Relaxed structures from a DFT study of an N vacancy near the interface of SiO2 on Si3N4

They can include metastable forms and reference structures, such as a clean host or a free molecule. Learned potentials proposed many of the starting structures, and made any amorphous part.

A periodic cell (H11N80O75Si97, charge +2, net moment 1 μB), relaxed in r2SCAN:
263
Lattice="11.3 0 0 0 11.3 0 0.0291 0.0511 25.4063" pbc="T T T"
O 6.318 10.133 0.113
Si 6.886 8.613 0.211
N 1.821 6.484 0.317
Si 3.222 9.739 0.281
O 10.517 10.578 0.321
O 8.977 5.921 0.382
N 10.737 7.869 0.419
Si 9.668 2.237 0.667
O 4.99 5.937 0.799
N 4.201 8.371 0.791
O 11.103 2.953 0.949
N 1.688 9.275 0.867
Si 1.172 2.015 1.049
Si 6.115 4.805 1.068
N 3.792 11.148 1.074
N 8.321 3.07 1.24
Si 3.492 3.828 1.297
Si 5.524 10.903 1.251
Si 10.037 6.616 1.377
N 6.281 1.031 1.587
O 2.571 2.543 1.673
N 5.099 3.512 1.713
N 6.654 7.961 1.817
N 9.298 0.865 1.861
Si 1.563 6.144 1.932
Si 10.651 11.11 1.872
Si 7.792 1.573 2.038
N 11.237 5.519 1.97
N 0.688 0.887 2.224
N 2.746 4.973 2.317
Si 5.049 8.409 2.34
N 7.127 5.264 2.418
Si 1.335 9.191 2.562
Si 5.539 2.151 2.694
Si 8.055 3.867 2.732
N 5.228 10.044 2.781
Si 7.43 6.905 2.899
N 9.18 7.08 2.909
H 10.302 9.047 2.92
N 11.012 9.771 2.876
Si 3.783 11.013 2.861
N 1.516 7.542 3.06
N 7.105 2.535 3.381
Si 11.015 4.625 3.407
H 3.739 6.791 3.418
N 2.412 10.181 3.505
N 4.334 1.256 3.61
N 0.903 3.438 3.733
N 9.504 3.883 3.683
N 4.459 7.458 3.665
Si 0.733 1.708 3.822
Si 2.417 4.244 3.82
H 9.718 1.488 3.921
N 10.511 1.333 4.525
Si 9.74 6.755 4.526
N 11.213 5.991 4.628
N 6.904 7.223 4.585
N 2.453 5.655 4.729
Si 1.398 6.916 4.697
N 1.984 1.15 4.895
N 3.48 3.522 4.954
Si 3.554 1.863 5.064
H 7.478 2.391 5.13
Si 5.278 7.161 5.137
Si 1.932 10.72 5.083
N 8.604 5.525 5.277
Si 9.113 3.895 5.382
Si 10.386 0.32 5.842
N 9.321 7.795 5.848
N 0.411 10.426 5.754
N 8.106 2.655 5.909
Si 3.332 4.955 5.949
N 4.873 5.672 6.034
Si 7.86 6.846 5.969
H 5.586 10.723 6.141
N 1.89 7.673 6.2
H 10.977 4.879 6.291
N 3.077 10.14 6.253
N 9.015 10.697 6.294
N 5.118 8.286 6.489
N 4.198 1.535 6.647
N 10.256 4.229 6.605
Si 3.39 8.506 6.764
Si 4.367 11.12 6.84
Si 9.387 9.103 6.905
N 10.84 0.853 7.388
N 2.325 5.094 7.392
Si 5.809 5.263 7.424
N 7.034 6.543 7.403
Si 7.459 2.48 7.475
N 6.062 3.542 7.537
Si 0.491 10.671 7.466
Si 1.871 6.751 7.722
N 7.764 9.162 7.735
Si 8.053 10.899 7.737
N 6.854 0.843 7.797
Si 6.376 8.143 7.798
Si 4.672 2.553 8.036
N 10.831 9.314 7.973
Si 10.245 3.818 8.265
N 3.22 7.647 8.282
N 1.687 0.262 8.426
N 0.558 3.163 8.362
N 8.886 2.767 8.497
N 4.351 10.795 8.543
Si 0.527 1.498 8.565
Si 1.991 4.013 8.686
N 4.92 5.481 8.867
N 0.621 6.943 8.921
N 3.233 2.917 8.963
Si 5.732 0.391 9.107
N 8.874 11.237 9.233
Si 0.296 8.588 9.291
Si 4.327 6.986 9.422
N 5.662 8.089 9.367
Si 2.843 10.835 9.488
N 5.305 1.933 9.587
N 10.213 4.902 9.578
H 5.358 4.966 9.626
Si 9.265 1.573 9.659
N 1.781 9.482 9.875
H 9.31 5.087 9.994
N 10.979 1.384 10.126
N 1.721 4.843 10.169
Si 0.265 5.763 10.202
N 6.444 10.638 10.201
Si 3.845 2.23 10.475
Si 5.793 9.138 10.676
Si 7.968 11.184 10.682
N 3.368 0.547 10.927
N 10.889 8.732 10.862
N 8.253 1.607 11.025
N 3.856 6.562 11.033
H 8.781 7.107 11.039
Si 2.953 5.061 11.333
Si 1.142 9.254 11.434
N 4.266 9.283 11.507
Si 11.18 0.746 11.636
N 3.661 3.48 11.699
N 11.178 6.312 11.824
Si 9.956 7.592 11.78
O 6.797 8.735 11.903
N 0.804 10.783 12.209
Si 4.095 10.851 12.243
Si 3.724 7.802 12.266
N 8.379 10.789 12.31
N 1.994 8.118 12.436
Si 8.618 1.202 12.639
N 10.307 1.569 12.825
O 2.253 5.474 12.754
Si 1.159 6.658 12.941
N 5.678 11.116 12.912
O 5.353 4.875 13.017
Si 7.024 9.961 12.979
Si 4.315 3.646 13.344
N 9.546 8.207 13.323
O 3.064 10.818 13.542
O 5.042 2.267 13.705
N 4.659 7.39 13.732
H 10.215 8.893 13.665
O 7.585 1.629 13.801
O 7.377 6.789 13.815
Si 1.458 10.75 13.815
Si 5.879 6.123 13.926
Si 6.048 1.082 14.022
O 0.934 3.159 14.194
Si 11.165 1.958 14.25
O 0.852 6.869 14.526
Si 8.275 8.005 14.467
O 0.776 0.661 14.577
O 3.338 3.875 14.649
N 7.256 9.435 14.594
O 0.916 9.473 14.608
O 10.053 2.247 15.34
O 6.061 5.309 15.319
Si 4.526 8.261 15.274
Si 2 3.366 15.443
Si 1.371 8.14 15.418
O 5.888 0.371 15.464
O 2.96 8.212 15.618
Si 5.977 10.037 15.718
O 8.944 7.848 15.93
O 2.23 1.935 16.225
O 5.372 7.436 16.425
O 1.277 4.403 16.487
O 10.275 5.819 16.835
Si 6.145 6.042 16.755
Si 10.076 2.016 16.939
O 0.77 8.207 16.901
O 8.605 1.48 17.244
Si 9.119 6.879 17.229
O 11.263 1.003 17.318
O 6.095 9.959 17.349
Si 1.57 0.932 17.382
O 7.632 6.228 17.37
O 1.861 10.604 17.407
Si 11.283 4.719 17.463
O 10.381 3.399 17.68
O 5.322 5.102 17.728
Si 1.153 9.275 18.088
O 4.607 2.748 18.329
Si 7.841 1.789 18.627
O 7.183 3.267 18.583
O 9.541 7.602 18.626
O 2.18 1.578 18.73
Si 5.692 3.894 18.72
O 11.029 9.746 18.704
Si 5.734 10.761 18.72
O 4.257 0.118 18.81
O 6.685 0.733 18.842
O 0.428 5.196 18.925
Si 3.748 1.63 19.13
O 2.045 8.449 19.186
Si 9.902 8.914 19.527
O 8.947 1.531 19.767
O 8.501 9.67 19.787
O 5.959 9.841 20.038
O 5.636 4.606 20.162
O 3.798 6.599 20.186
Si 0.669 5.024 20.515
Si 2.469 7.507 20.465
O 3.867 2.151 20.65
O 1.776 3.851 20.686
O 1.281 6.482 20.938
Si 7.33 9.868 20.91
O 10.561 8.787 21.021
Si 4.78 5.633 21.067
Si 8.908 1.012 21.298
O 10.611 4.579 21.34
Si 3.07 3.282 21.481
O 10.203 0.098 21.622
O 7.62 11.336 21.583
O 2.872 8.491 21.7
O 3.908 4.59 21.964
O 5.776 6.53 21.954
O 7.293 8.696 22.029
O 8.912 2.428 22.092
Si 10.813 9.987 22.113
O 1.093 10.289 22.349
Si 10.018 3.555 22.488
O 2.623 2.471 22.783
Si 6.81 7.377 22.852
Si 2.174 9.239 22.937
O 11.257 2.663 23
O 8.086 6.45 23.261
O 10.123 9.466 23.481
Si 1.381 2.926 23.668
O 9.353 4.311 23.767
O 1.423 4.609 23.758
O 1.273 8.168 23.771
O 3.683 6.542 23.979
O 3.213 9.849 24.043
Si 8.326 5.357 24.44
N 6.123 7.761 24.382
Si 2.543 5.496 24.543
H 9.6 1.745 24.725
O 1.503 1.865 24.899
O 6.911 4.763 25.02
Si 4.703 7.162 25.109
Si 9.97 9.265 25.063
O 3.368 4.236 25.159
Si 1.091 7.999 25.358
O 8.461 8.874 25.358

A periodic cell (H11N80O75Si97, charge +1), relaxed in r2SCAN:
263
Lattice="11.3 0 0 0 11.3 0 0.0291 0.0511 25.4063" pbc="T T T"
O 6.324 10.147 0.108
Si 6.893 8.626 0.204
N 1.823 6.489 0.322
Si 3.232 9.749 0.287
O 10.518 10.587 0.315
O 8.992 5.93 0.376
N 10.739 7.876 0.409
Si 9.665 2.258 0.68
O 5.002 5.939 0.784
N 4.208 8.379 0.78
O 11.116 2.956 0.93
N 1.696 9.282 0.868
Si 1.183 2.019 1.048
Si 6.134 4.816 1.08
N 3.802 11.16 1.071
N 8.333 3.102 1.272
Si 3.501 3.837 1.301
Si 5.538 10.921 1.255
Si 10.034 6.63 1.392
N 6.298 1.047 1.594
O 2.585 2.546 1.664
N 5.108 3.523 1.713
N 9.299 0.878 1.841
N 6.658 7.97 1.798
Si 1.554 6.143 1.939
Si 10.648 11.124 1.874
N 11.232 5.517 1.972
Si 7.805 1.6 2.059
N 0.7 0.887 2.213
N 2.746 4.978 2.315
Si 5.058 8.421 2.334
N 7.131 5.289 2.425
Si 1.334 9.197 2.564
Si 5.548 2.165 2.701
Si 8.066 3.899 2.781
N 5.235 10.057 2.775
Si 7.426 6.936 2.923
N 9.181 7.115 2.889
H 10.303 9.057 2.942
N 11.014 9.779 2.866
Si 3.789 11.022 2.86
N 1.504 7.547 3.062
N 7.103 2.554 3.397
Si 11.014 4.614 3.416
H 3.677 6.857 3.419
N 2.417 10.186 3.502
N 4.34 1.266 3.608
N 4.432 7.485 3.649
N 0.915 3.43 3.719
N 9.53 3.846 3.706
Si 0.74 1.704 3.818
Si 2.417 4.247 3.821
H 9.735 1.756 4.084
N 10.525 1.296 4.505
Si 9.698 6.715 4.517
N 11.195 5.984 4.621
N 6.863 7.368 4.563
N 2.436 5.659 4.726
Si 1.367 6.911 4.7
N 1.995 1.15 4.889
N 3.483 3.53 4.956
Si 3.559 1.871 5.063
H 7.498 2.445 5.141
N 8.5 5.541 5.124
Si 5.269 7.216 5.118
Si 1.932 10.724 5.081
Si 9.103 4.004 5.427
N 0.407 10.436 5.744
Si 10.377 0.325 5.843
N 9.311 7.779 5.834
N 8.136 2.69 5.916
Si 3.331 4.973 5.942
Si 7.828 6.834 5.899
N 4.867 5.697 6.012
H 5.582 10.728 6.122
N 1.872 7.67 6.205
N 3.068 10.139 6.254
N 9.011 10.691 6.292
H 10.956 4.92 6.358
N 5.091 8.301 6.505
N 4.202 1.534 6.646
N 10.262 4.234 6.637
Si 3.373 8.505 6.772
Si 4.366 11.115 6.831
Si 9.369 9.082 6.878
N 10.828 0.839 7.403
N 2.319 5.095 7.391
Si 5.811 5.273 7.391
N 7.03 6.548 7.367
Si 7.48 2.486 7.468
N 6.07 3.547 7.526
Si 0.481 10.659 7.456
Si 1.854 6.746 7.726
N 7.753 9.159 7.729
Si 8.055 10.887 7.732
N 6.863 0.841 7.793
Si 6.369 8.138 7.779
Si 4.689 2.559 8.025
N 10.823 9.302 7.962
Si 10.267 3.793 8.252
N 3.196 7.65 8.293
N 1.692 0.247 8.406
N 0.58 3.13 8.406
N 8.898 2.745 8.504
N 4.354 10.792 8.537
Si 0.533 1.477 8.571
Si 1.993 4.003 8.679
N 4.925 5.487 8.843
N 0.605 6.939 8.932
N 3.257 2.934 8.955
Si 5.737 0.391 9.095
N 8.866 11.208 9.242
Si 0.276 8.584 9.287
Si 4.326 6.984 9.402
N 5.658 8.092 9.364
Si 2.84 10.832 9.474
Si 9.274 1.544 9.648
N 5.317 1.933 9.58
N 10.227 4.856 9.598
H 5.374 4.975 9.597
N 1.76 9.492 9.885
H 9.313 5.079 9.968
N 10.982 1.331 10.138
N 1.729 4.849 10.159
Si 0.258 5.746 10.202
N 6.428 10.643 10.214
Si 3.852 2.233 10.456
Si 5.776 9.141 10.671
Si 7.96 11.174 10.688
N 3.362 0.556 10.901
N 10.867 8.726 10.866
N 8.259 1.593 11.015
N 3.864 6.562 11.021
H 8.761 7.101 11.059
Si 2.96 5.056 11.311
Si 1.119 9.251 11.436
N 4.254 9.299 11.525
Si 11.171 0.711 11.651
N 3.666 3.474 11.697
N 11.166 6.303 11.834
Si 9.943 7.583 11.789
O 6.76 8.747 11.923
Si 3.693 7.803 12.238
Si 4.092 10.892 12.231
N 0.775 10.746 12.26
N 8.348 10.793 12.335
N 1.976 8.106 12.419
Si 8.609 1.21 12.625
O 2.252 5.455 12.73
N 10.298 1.546 12.837
Si 1.16 6.637 12.928
N 5.668 11.168 12.925
O 5.346 4.858 13.048
Si 6.977 9.981 12.99
N 9.515 8.185 13.343
Si 4.279 3.65 13.354
O 3.057 10.975 13.502
N 4.525 7.328 13.747
H 10.213 8.814 13.732
O 7.584 1.711 13.761
O 5.011 2.292 13.774
O 7.309 6.803 13.777
Si 1.493 10.757 13.842
Si 5.816 6.144 13.925
Si 6.066 1.136 14.024
O 0.926 3.104 14.171
Si 11.146 1.915 14.264
O 0.929 6.848 14.528
Si 8.216 7.995 14.46
O 0.714 0.599 14.632
N 7.175 9.415 14.608
O 3.291 3.901 14.66
O 1.182 9.445 14.694
Si 4.063 8.036 15.293
O 10.063 2.241 15.373
Si 1.951 3.371 15.438
O 5.998 5.416 15.356
Si 1.685 8.048 15.38
O 4.547 9.59 15.368
O 6.041 0.466 15.496
Si 6.03 10.149 15.754
O 8.88 7.816 15.925
O 2.196 1.952 16.24
O 1.169 4.405 16.454
O 4.936 7.362 16.524
Si 5.942 6.103 16.807
O 10.091 5.749 16.89
O 1.144 8.096 16.901
Si 10.083 1.974 16.966
O 8.614 1.419 17.255
Si 8.978 6.876 17.252
Si 1.579 0.915 17.389
O 11.269 0.965 17.357
O 7.419 6.403 17.424
O 6.184 9.954 17.36
O 1.902 10.596 17.411
Si 11.196 4.707 17.471
O 10.364 3.35 17.734
O 5.238 5.031 17.734
Si 1.264 9.23 18.077
O 4.643 2.679 18.343
O 7.201 3.256 18.546
Si 7.853 1.774 18.629
O 9.473 7.576 18.635
O 11.071 9.607 18.589
O 2.205 1.543 18.739
Si 5.7 3.853 18.719
Si 5.773 10.736 18.735
O 4.283 0.064 18.83
O 6.69 0.732 18.879
O 0.398 5.208 18.91
Si 3.77 1.578 19.147
O 2.126 8.491 19.25
Si 9.929 8.888 19.495
O 8.961 1.535 19.768
O 8.557 9.697 19.772
O 6.012 9.808 20.041
O 5.678 4.581 20.155
O 3.842 6.584 20.184
Si 0.684 5.022 20.496
Si 2.523 7.497 20.492
O 1.802 3.852 20.646
O 3.876 2.123 20.658
O 1.315 6.474 20.916
Si 7.387 9.854 20.908
O 10.604 8.794 20.982
Si 4.821 5.612 21.064
Si 8.944 1.008 21.299
O 10.635 4.576 21.334
Si 3.079 3.273 21.467
O 10.247 0.098 21.599
O 7.663 11.321 21.588
O 2.929 8.453 21.743
O 3.936 4.57 21.945
O 5.813 6.513 21.946
O 7.346 8.673 22.012
O 8.939 2.424 22.089
Si 10.851 9.982 22.096
O 1.136 10.268 22.311
Si 10.037 3.558 22.492
O 2.624 2.476 22.77
Si 6.834 7.371 22.855
Si 2.203 9.231 22.948
O 11.276 2.667 22.998
O 8.106 6.446 23.262
O 10.16 9.472 23.463
Si 1.397 2.937 23.676
O 1.438 4.62 23.747
O 9.365 4.316 23.759
O 1.287 8.174 23.777
O 3.69 6.543 23.977
O 3.225 9.866 24.046
N 6.128 7.775 24.366
Si 8.34 5.357 24.451
Si 2.549 5.506 24.554
H 9.576 1.792 24.727
O 1.525 1.871 24.895
O 6.923 4.765 25.02
Si 4.714 7.169 25.106
Si 9.981 9.274 25.053
O 3.368 4.239 25.16
O 8.461 8.886 25.303
Si 1.095 8.006 25.366

A periodic cell (H11N80O75Si97, net moment 1 μB), relaxed in r2SCAN:
263
Lattice="11.3 0 0 0 11.3 0 0.0291 0.0511 25.4063" pbc="T T T"
O 6.325 10.144 0.106
Si 6.891 8.622 0.212
N 1.823 6.484 0.32
Si 3.233 9.745 0.283
O 10.521 10.585 0.322
O 8.992 5.936 0.363
N 10.744 7.87 0.409
Si 9.667 2.255 0.681
O 5.003 5.934 0.783
N 4.208 8.377 0.783
O 11.12 2.95 0.925
N 1.698 9.278 0.862
Si 1.185 2.012 1.044
Si 6.138 4.814 1.078
N 3.805 11.157 1.064
N 8.337 3.103 1.271
Si 3.504 3.833 1.296
Si 5.541 10.919 1.253
Si 10.035 6.624 1.39
N 6.302 1.046 1.588
O 2.591 2.538 1.649
N 5.111 3.52 1.706
N 9.3 0.876 1.838
N 6.656 7.965 1.799
Si 1.553 6.137 1.938
Si 10.651 11.124 1.882
N 11.232 5.508 1.968
Si 7.807 1.602 2.059
N 0.707 0.881 2.208
N 2.744 4.969 2.309
Si 5.058 8.418 2.34
N 7.136 5.287 2.419
Si 1.34 9.191 2.564
Si 5.55 2.162 2.698
Si 8.071 3.898 2.784
N 5.239 10.056 2.77
Si 7.431 6.933 2.926
N 9.186 7.117 2.879
H 10.307 9.054 2.95
N 11.019 9.773 2.863
Si 3.791 11.021 2.858
N 1.509 7.54 3.058
N 7.104 2.553 3.392
Si 11.019 4.606 3.418
H 3.674 6.86 3.427
N 2.424 10.18 3.496
N 4.345 1.262 3.601
N 0.921 3.421 3.713
N 9.535 3.836 3.707
N 4.438 7.481 3.651
Si 0.749 1.695 3.821
Si 2.424 4.239 3.82
H 9.75 1.779 4.108
N 10.534 1.277 4.493
Si 9.706 6.713 4.509
N 11.203 5.978 4.611
N 6.869 7.375 4.556
N 2.447 5.651 4.721
Si 1.379 6.904 4.705
N 2.008 1.141 4.881
N 3.495 3.523 4.946
Si 3.569 1.864 5.067
N 8.495 5.543 5.091
Si 5.279 7.21 5.121
Si 1.944 10.714 5.085
H 7.497 2.441 5.156
Si 9.097 4.011 5.433
N 0.423 10.422 5.739
Si 10.392 0.311 5.84
N 9.325 7.77 5.825
N 8.14 2.692 5.919
Si 3.349 4.966 5.939
Si 7.838 6.834 5.891
N 4.888 5.684 5.999
H 5.594 10.723 6.117
N 1.891 7.66 6.202
N 3.088 10.13 6.245
N 9.025 10.678 6.279
H 10.918 4.968 6.385
N 5.105 8.293 6.501
N 4.214 1.527 6.641
N 10.227 4.277 6.654
Si 3.389 8.498 6.776
Si 4.382 11.108 6.835
Si 9.389 9.073 6.878
N 10.849 0.837 7.382
N 2.357 5.089 7.387
Si 5.825 5.259 7.39
N 7.043 6.534 7.355
Si 7.499 2.474 7.484
N 6.082 3.535 7.529
Si 0.492 10.659 7.463
Si 1.878 6.731 7.726
N 7.768 9.145 7.712
Si 8.07 10.879 7.727
N 6.872 0.829 7.787
Si 6.387 8.125 7.777
N 10.845 9.284 7.947
Si 4.704 2.544 8.035
N 0.606 3.143 8.328
Si 10.276 3.782 8.257
N 3.217 7.64 8.29
N 1.703 0.249 8.405
N 8.914 2.726 8.507
N 4.366 10.78 8.534
Si 0.534 1.491 8.572
Si 2.011 3.991 8.673
N 4.937 5.476 8.838
N 0.622 6.912 8.915
N 3.269 2.915 8.958
Si 5.756 0.372 9.102
N 8.893 11.187 9.215
Si 0.299 8.564 9.28
Si 4.341 6.972 9.409
N 5.678 8.07 9.354
Si 2.843 10.815 9.476
N 5.328 1.914 9.583
N 10.244 4.844 9.604
H 5.373 4.951 9.591
Si 9.316 1.517 9.661
N 1.769 9.471 9.874
N 10.988 1.369 10.091
H 9.363 4.927 10.09
N 1.753 4.833 10.159
Si 0.28 5.728 10.202
N 6.464 10.613 10.195
Si 3.86 2.211 10.465
Si 5.804 9.119 10.662
Si 8.006 11.143 10.67
N 10.877 8.688 10.838
N 3.395 0.524 10.909
N 8.275 1.555 11.01
N 3.879 6.548 11.026
H 8.786 7.041 11.051
Si 2.973 5.046 11.325
Si 1.099 9.284 11.436
N 4.276 9.269 11.493
Si 0.267 1.068 11.659
N 3.697 3.47 11.692
N 11.193 6.28 11.831
Si 9.967 7.555 11.763
O 6.793 8.705 11.9
Si 3.716 7.798 12.243
N 0.768 10.762 12.218
Si 4.101 10.837 12.231
N 8.408 10.735 12.296
N 1.992 8.113 12.42
Si 8.707 1.149 12.606
N 10.345 1.607 12.803
O 2.28 5.469 12.75
Si 1.178 6.653 12.928
N 5.69 11.098 12.9
O 5.376 4.873 13.013
Si 7.042 9.949 12.95
Si 4.346 3.631 13.328
N 9.564 8.188 13.308
O 3.089 10.816 13.541
H 10.163 8.97 13.559
O 5.107 2.275 13.701
N 4.668 7.388 13.726
O 7.644 1.572 13.77
O 7.395 6.774 13.826
Si 1.462 10.76 13.772
Si 5.887 6.124 13.916
Si 6.103 1.069 13.985
Si 11.187 1.967 14.216
O 0.929 3.202 14.244
Si 8.296 8.004 14.449
O 0.885 6.869 14.524
O 0.826 0.686 14.576
O 3.372 3.853 14.645
N 7.274 9.425 14.578
O 0.965 9.496 14.635
O 10.085 2.226 15.338
O 6.062 5.309 15.317
Si 4.546 8.263 15.258
O 5.924 0.373 15.443
Si 2.028 3.374 15.445
Si 1.401 8.148 15.402
O 2.99 8.194 15.646
Si 6 10.041 15.686
O 8.959 7.848 15.924
O 2.26 1.95 16.248
O 5.406 7.45 16.42
O 1.339 4.422 16.517
Si 6.166 6.051 16.741
O 10.302 5.817 16.831
Si 10.114 2.013 16.924
O 0.794 8.202 16.895
O 8.639 1.491 17.249
Si 9.142 6.876 17.212
O 11.286 0.995 17.339
O 6.12 9.97 17.328
Si 1.593 0.931 17.377
O 7.657 6.218 17.362
O 1.889 10.604 17.42
Si 0.021 4.724 17.454
O 10.427 3.397 17.671
O 5.349 5.119 17.734
Si 1.174 9.27 18.075
O 4.629 2.761 18.331
Si 7.87 1.798 18.623
O 7.205 3.274 18.587
O 9.555 7.598 18.619
O 2.201 1.571 18.737
Si 5.716 3.906 18.716
O 11.05 9.738 18.701
Si 5.763 10.768 18.694
O 4.289 0.13 18.8
O 6.714 0.739 18.837
O 0.437 5.209 18.927
Si 3.769 1.636 19.123
O 2.058 8.447 19.188
Si 9.921 8.909 19.518
O 8.968 1.539 19.77
O 8.522 9.672 19.777
O 5.982 9.847 20.017
O 5.657 4.611 20.162
O 3.808 6.597 20.181
Si 0.681 5.026 20.511
Si 2.481 7.508 20.465
O 3.886 2.157 20.646
O 1.793 3.856 20.675
O 1.295 6.482 20.943
Si 7.347 9.868 20.896
O 10.569 8.782 21.017
Si 4.794 5.637 21.064
Si 8.928 1.011 21.297
O 10.623 4.577 21.333
Si 3.083 3.285 21.475
O 10.219 0.093 21.616
O 7.637 11.336 21.574
O 2.888 8.489 21.7
O 5.784 6.541 21.946
O 3.924 4.59 21.957
O 7.304 8.697 22.013
O 8.929 2.425 22.093
Si 10.827 9.98 22.113
O 1.109 10.28 22.335
Si 10.031 3.558 22.49
O 2.632 2.474 22.773
Si 6.817 7.384 22.853
Si 2.188 9.236 22.94
O 11.275 2.669 22.992
O 8.09 6.452 23.249
O 10.142 9.47 23.481
Si 1.397 2.932 23.671
O 1.439 4.615 23.748
O 9.36 4.325 23.75
O 1.287 8.166 23.771
O 3.688 6.547 23.977
O 3.222 9.857 24.038
Si 8.334 5.365 24.441
N 6.126 7.776 24.371
Si 2.55 5.503 24.552
H 9.576 1.793 24.726
O 1.52 1.863 24.887
O 6.922 4.767 25.014
Si 4.713 7.168 25.111
Si 9.98 9.271 25.07
O 3.374 4.238 25.153
O 8.462 8.881 25.325
Si 1.098 8.001 25.363
